Relaxed surfaces of AlTe (P2/m)

Miller indices refer to the conventional cell with roughly a = 8.6 Å, b = 4.1 Å, c = 7.7 Å, beta = 109.3°. A slab's termination, or an adsorbate's site, needn't be the most stable one. Unless it was free, the lattice is the bulk crystal's, which may come from another functional.

A (001) slab (8 Al and 8 Te atoms), relaxed in r2SCAN+rVV10:
16
Lattice="4.0732 0 0 0 8.5453 0 0 0 25.7889" pbc="T T F"
Te 2.037 4.025 7.136
Te 0 8.513 7.204
Al 0 2.517 7.961
Al 2.037 7.938 8.879
Al 2.037 5.463 9.464
Al 0 2.319 10.419
Te 0 4.883 11.14
Te 2.037 0.803 11.226
Te 0 2.375 14.648
Te 2.037 6.454 14.563
Al 0 4.939 15.37
Al 2.037 1.794 16.324
Al 2.037 7.865 16.91
Al 0 4.74 17.828
Te 0 7.289 18.585
Te 2.037 3.232 18.653
